Relaxed structures: Pm-3m ScPd3(100) on Fm-3m VN(100)

1 cell of ScPd3(100) on 2 of VN(100), with [001] along [001]; the film is strained by +3.4% and +3.4% in the plane and −3.6% along its normal. The learned potential PET-MAD placed the film on the substrate, for up to three pairs of terminations. DFT then relaxed up to 6 Å on each side of the interface, with the rest of the substrate held and the rest of the film rigid, and the same atoms of each slab alone.

The interface (12 N, 9 Pd, 3 Sc and 12 V atoms), relaxed in r2SCAN+rVV10:
36
Lattice="2.8987 2.8987 0 -2.8987 2.8987 0 0 0 35.84" pbc="T T F"
N -2.894 2.902 6.961
N 0.005 2.902 6.961
V -1.449 1.45 7.209
V 1.45 1.45 7.209
V 0.002 2.895 9.011
V 0.002 5.794 9.011
N -1.445 1.447 9.122
N -1.445 4.346 9.122
N 0 0 11.157
V -1.449 1.449 11.157
V 1.449 1.449 11.157
N 0 2.899 11.157
V 0.048 2.984 13.125
V 0.029 5.667 13.119
N -1.357 1.44 13.199
N 1.422 1.432 13.225
N -2.859 2.894 15.222
N -0.039 2.922 15.217
V 1.468 4.299 15.248
V 1.427 1.516 15.338
V 0.104 2.826 17.142
V -0.023 5.77 17.154
N -1.421 1.439 17.337
N -1.401 4.273 17.442
Pd 1.502 4.277 19.416
Sc -1.391 4.268 19.608
Pd 0.057 2.829 21.372
Pd 0.052 5.73 21.372
Sc -1.394 4.279 23.316
Pd 1.504 4.281 23.285
Pd 0.056 2.831 25.153
Pd 0.056 5.729 25.153
Pd 1.507 4.28 27.034
Sc -1.389 4.281 27.118
Pd 0.059 2.831 28.872
Pd 0.059 5.729 28.872

The strained slab of Pm-3m ScPd3(100) alone (9 Pd and 3 Sc atoms), relaxed in r2SCAN+rVV10:
12
Lattice="2.8987 2.8987 0 -2.8987 2.8987 0 0 0 22.4" pbc="T T F"
Pd 1.575 4.177 6.538
Sc -1.322 4.177 6.615
Pd 0.126 2.728 8.365
Pd 0.126 5.627 8.365
Sc -1.323 4.177 10.309
Pd 1.575 4.177 10.298
Pd 0.125 2.729 12.166
Pd 0.125 5.626 12.166
Pd 1.576 4.177 14.047
Sc -1.32 4.178 14.131
Pd 0.128 2.728 15.886
Pd 0.128 5.627 15.886

The interface (12 N, 9 Pd, 3 Sc and 12 V atoms), relaxed in r2SCAN+rVV10:
36
Lattice="2.8987 2.8987 0 -2.8987 2.8987 0 0 0 35.84" pbc="T T F"
N -2.894 2.902 6.936
N 0.005 2.902 6.936
V -1.449 1.45 7.185
V 1.45 1.45 7.185
V 0.002 2.895 8.986
V 0.002 5.794 8.986
N -1.445 1.447 9.097
N -1.445 4.346 9.097
N 0 0 11.132
V -1.449 1.449 11.132
V 1.449 1.449 11.132
N 0 2.899 11.132
V 2.717 2.888 13.069
N -1.471 4.249 13.15
N -1.471 1.531 13.168
V 0.117 2.892 13.151
V -1.404 1.451 15.207
V 1.378 1.492 15.166
N -0.022 2.953 15.229
N -0.001 5.774 15.171
V -0.043 0.081 17.109
V 0.009 2.87 17.182
N -1.481 1.483 17.287
N 1.442 1.46 17.267
Pd -1.48 1.488 19.399
Pd 1.427 1.488 19.387
Sc -0.022 0.03 21.29
Pd -0.021 2.926 21.299
Pd -1.471 1.479 23.182
Pd 1.428 1.478 23.182
Sc -0.023 0.027 25.056
Pd -0.021 2.93 25.083
Pd -1.469 1.48 27.015
Pd 1.428 1.479 27.015
Sc -0.018 0.029 28.826
Pd -0.021 2.929 28.855

The strained slab of Pm-3m ScPd3(100) alone (9 Pd and 3 Sc atoms), relaxed in r2SCAN+rVV10:
12
Lattice="2.8987 2.8987 0 -2.8987 2.8987 0 0 0 22.4" pbc="T T F"
Pd -1.312 1.349 6.518
Pd -1.312 4.247 6.518
Sc -2.762 2.797 8.286
Pd 0.138 2.798 8.348
Pd -1.312 1.349 10.239
Pd -1.312 4.247 10.239
Sc -2.763 2.796 12.087
Pd 0.138 2.799 12.115
Pd -1.31 1.35 14.046
Pd -1.312 4.247 14.046
Sc -2.758 2.797 15.857
Pd 0.138 2.799 15.887
